Relaxed surfaces of W2Mo2C3 (P63/mmc)

Miller indices refer to the conventional cell with roughly a = 2.9 Å, c = 21.5 Å. A slab's termination, or an adsorbate's site, needn't be the most stable one. Unless it was free, the lattice is the bulk crystal's, which may come from another functional.

A (0001) slab (6 C, 4 Mo and 4 W atoms), relaxed in PBEsol:
14
Lattice="2.8805 0 0 -1.4402 2.4946 0 0 0 34.0102" pbc="T T F"
Mo 1.44 0.832 7.406
C 0 1.663 8.739
W 1.44 0.832 10.176
C 0 1.663 11.591
W 1.44 0.832 13.014
C 0 1.663 14.439
Mo 1.44 0.832 15.813
Mo 0 1.663 18.197
C 1.44 0.832 19.571
W 0 1.663 20.996
C 1.44 0.832 22.419
W 0 1.663 23.834
C 1.44 0.832 25.271
Mo 0 1.663 26.604

A (10-10) slab (30 C, 20 Mo and 20 W atoms), relaxed in PBEsol:
70
Lattice="2.8805 0 0 0 21.662 0 0 0 25.5498" pbc="T T F"
Mo 1.44 1.231 7.485
W 1.44 3.977 7.456
W 1.44 6.854 7.456
Mo 1.44 9.6 7.485
C 1.44 16.246 7.519
C 1.44 13.327 7.597
C 1.44 19.166 7.597
Mo 0 12.036 8.132
W 0 14.845 8.14
W 0 17.648 8.14
Mo 0 20.456 8.132
C 0 2.602 8.244
C 0 5.415 8.207
C 0 8.229 8.244
C 0 16.246 9.817
Mo 0 1.214 9.884
W 0 4.008 9.905
W 0 6.823 9.905
Mo 0 9.617 9.884
C 0 13.381 9.851
C 0 19.112 9.851
C 1.44 2.574 10.73
C 1.44 5.415 10.737
C 1.44 8.257 10.73
Mo 1.44 12.015 10.687
W 1.44 14.824 10.652
W 1.44 17.669 10.652
Mo 1.44 20.478 10.687
C 1.44 13.395 12.33
C 1.44 16.246 12.317
C 1.44 19.098 12.33
Mo 1.44 1.197 12.381
W 1.44 3.998 12.401
W 1.44 6.833 12.401
Mo 1.44 9.634 12.381
W 0 14.829 13.149
W 0 17.664 13.149
C 0 2.564 13.219
C 0 5.415 13.233
C 0 8.267 13.219
Mo 0 12.028 13.169
Mo 0 20.465 13.169
C 0 13.405 14.819
C 0 16.246 14.813
C 0 19.088 14.819
Mo 0 1.184 14.863
W 0 3.993 14.897
W 0 6.838 14.897
Mo 0 9.647 14.863
W 1.44 14.839 15.645
W 1.44 17.654 15.645
C 1.44 2.55 15.699
C 1.44 5.415 15.733
C 1.44 8.281 15.699
Mo 1.44 12.045 15.666
Mo 1.44 20.448 15.666
C 1.44 13.433 17.306
C 1.44 16.246 17.343
C 1.44 19.06 17.306
Mo 1.44 1.205 17.418
W 1.44 4.014 17.41
W 1.44 6.817 17.41
Mo 1.44 9.625 17.418
C 0 2.496 17.953
C 0 5.415 18.031
C 0 8.335 17.953
Mo 0 12.062 18.065
W 0 14.807 18.094
W 0 17.685 18.094
Mo 0 20.431 18.065

A (10-11) slab (30 C, 20 Mo and 20 W atoms), relaxed in PBEsol:
70
Lattice="2.8805 0 0 1.4402 21.8051 0 0 0 27.3693" pbc="T T F"
C 1.44 13.042 7.662
C 1.44 15.974 7.896
Mo 2.88 11.737 8.143
C 1.44 18.875 8.284
W 2.88 14.514 8.363
Mo 2.88 0.811 8.54
W 2.88 17.307 8.663
W 2.88 3.566 8.806
Mo 2.88 20.106 8.946
W 2.88 6.415 9.115
C 1.44 2.098 9.433
Mo 2.88 9.26 9.448
C 1.44 4.909 9.721
C 2.88 12.886 9.91
C 1.44 7.735 10.011
C 2.88 15.736 10.184
C 2.88 18.584 10.516
Mo 1.44 11.428 10.596
Mo 1.44 0.535 10.92
W 1.44 14.235 10.858
W 1.44 3.317 11.244
W 1.44 17.064 11.165
W 1.44 6.128 11.539
Mo 1.44 19.857 11.493
C 2.88 1.793 11.907
Mo 1.44 8.889 11.878
C 2.88 4.624 12.22
C 1.44 12.645 12.375
C 2.88 7.441 12.533
C 1.44 15.47 12.668
Mo 2.88 11.182 13.038
C 1.44 18.304 12.985
W 2.88 13.97 13.339
Mo 2.88 0.239 13.399
W 2.88 16.785 13.647
W 2.88 3.022 13.722
W 2.88 5.838 14.03
Mo 2.88 19.568 13.97
Mo 2.88 8.625 14.331
C 1.44 1.503 14.385
C 1.44 4.338 14.701
C 2.88 12.367 14.836
C 1.44 7.162 14.994
C 2.88 15.183 15.149
Mo 1.44 10.919 15.492
C 2.88 18.015 15.462
W 1.44 13.679 15.83
Mo 2.88 21.756 15.876
W 1.44 16.49 16.125
W 1.44 2.743 16.204
Mo 1.44 19.272 16.449
W 1.44 5.573 16.511
Mo 1.44 8.38 16.773
C 2.88 1.223 16.853
C 2.88 4.071 17.185
C 1.44 12.072 17.358
C 2.88 6.922 17.459
C 1.44 14.898 17.648
Mo 2.88 10.548 17.921
C 1.44 17.709 17.936
W 2.88 13.392 18.255
Mo 1.44 21.507 18.423
W 2.88 16.241 18.563
W 2.88 2.501 18.707
Mo 2.88 18.996 18.829
W 2.88 5.293 19.007
C 1.44 0.932 19.085
Mo 2.88 8.071 19.226
C 1.44 3.834 19.473
C 1.44 6.765 19.707

A (20-21) slab (54 C, 36 Mo and 36 W atoms), relaxed in PBEsol:
126
Lattice="2.8805 0 0 1.4402 43.3957 0 0 0 26.4818" pbc="T T F"
C 1.44 13.141 7.7
C 1.44 16.083 7.746
C 1.44 19.004 7.956
Mo 1.44 22.75 8.011
W 1.44 25.503 8.109
W 1.44 28.39 8.25
Mo 2.88 11.87 8.261
W 2.88 14.657 8.304
W 2.88 17.463 8.429
Mo 1.44 31.147 8.428
Mo 2.881 20.273 8.544
C 2.881 24.089 8.827
C 1.44 34.877 8.809
C 2.881 26.909 8.923
C 1.44 37.803 8.907
C 2.881 29.729 9.103
C 1.44 40.718 9.174
Mo 2.88 1.064 9.274
Mo 2.881 33.554 9.252
W 2.881 3.815 9.427
W 2.881 36.362 9.439
W 2.88 6.658 9.597
W 2.881 39.165 9.614
Mo 2.881 9.49 9.757
Mo 2.881 41.973 9.782
C 2.88 13.128 9.952
C 2.88 15.989 10.044
C 1.44 2.382 10.121
C 2.88 18.852 10.202
C 1.44 5.191 10.281
C 1.44 8.015 10.425
Mo 2.881 22.62 10.402
W 2.881 25.414 10.554
Mo 1.44 11.718 10.731
W 2.881 28.231 10.689
W 1.44 14.534 10.813
Mo 2.881 31.03 10.819
W 1.44 17.377 10.941
Mo 1.44 20.182 11.101
C 2.881 34.799 11.053
C 2.881 37.661 11.199
C 1.44 23.939 11.312
C 1.44 26.78 11.45
C 2.881 40.525 11.413
C 1.44 29.623 11.585
Mo 1.44 0.893 11.668
Mo 1.44 33.381 11.799
W 1.44 3.681 11.877
W 1.44 36.19 11.94
W 1.44 6.5 12.036
W 1.44 39.029 12.117
Mo 1.44 9.269 12.212
Mo 1.44 41.837 12.334
C 1.44 13.039 12.428
C 1.44 15.881 12.54
C 2.88 2.187 12.604
C 1.44 18.728 12.682
C 2.88 5.035 12.791
Mo 1.44 22.483 12.896
C 2.88 7.868 12.958
W 1.44 25.28 13.047
Mo 2.88 11.622 13.186
W 1.44 28.11 13.179
W 2.88 14.425 13.303
Mo 1.44 30.913 13.296
W 2.88 17.255 13.435
C 1.44 34.667 13.523
Mo 2.88 20.052 13.586
C 1.44 37.5 13.691
C 2.881 23.808 13.8
C 2.881 26.655 13.942
C 1.44 40.348 13.877
Mo 2.88 0.699 14.148
C 2.881 29.496 14.054
Mo 2.88 33.267 14.27
W 2.88 3.506 14.365
W 2.881 36.035 14.446
W 2.88 6.346 14.542
W 2.881 38.854 14.605
Mo 2.88 9.154 14.683
Mo 2.881 41.642 14.814
C 2.88 12.912 14.897
C 2.88 15.755 15.032
C 1.44 2.01 15.069
C 2.88 18.597 15.17
C 1.44 4.874 15.283
C 1.44 7.737 15.429
Mo 2.881 22.353 15.381
W 2.881 25.159 15.54
Mo 1.44 11.506 15.662
W 2.881 28.001 15.669
W 1.44 14.304 15.793
Mo 2.881 30.817 15.75
W 1.44 17.122 15.928
Mo 1.44 19.915 16.08
C 2.88 34.52 16.057
C 2.881 37.344 16.201
C 1.44 23.684 16.28
C 1.44 26.546 16.437
C 2.881 40.154 16.361
C 1.44 29.407 16.53
Mo 1.44 0.562 16.7
Mo 1.44 33.045 16.725
W 1.44 3.37 16.867
W 1.44 35.878 16.885
W 1.44 6.173 17.043
W 1.44 38.721 17.054
Mo 1.44 8.982 17.23
Mo 1.44 41.471 17.208
C 2.88 1.817 17.308
C 1.44 12.806 17.379
C 2.88 4.732 17.575
C 1.44 15.626 17.558
C 2.88 7.659 17.673
C 1.44 18.446 17.655
Mo 1.44 22.262 17.938
Mo 2.88 11.388 18.054
W 1.44 25.073 18.053
W 2.88 14.145 18.232
W 1.44 27.878 18.178
Mo 1.44 30.665 18.221
W 2.88 17.032 18.373
Mo 2.88 19.786 18.471
C 2.88 23.531 18.526
C 2.881 26.452 18.736
C 2.881 29.394 18.782
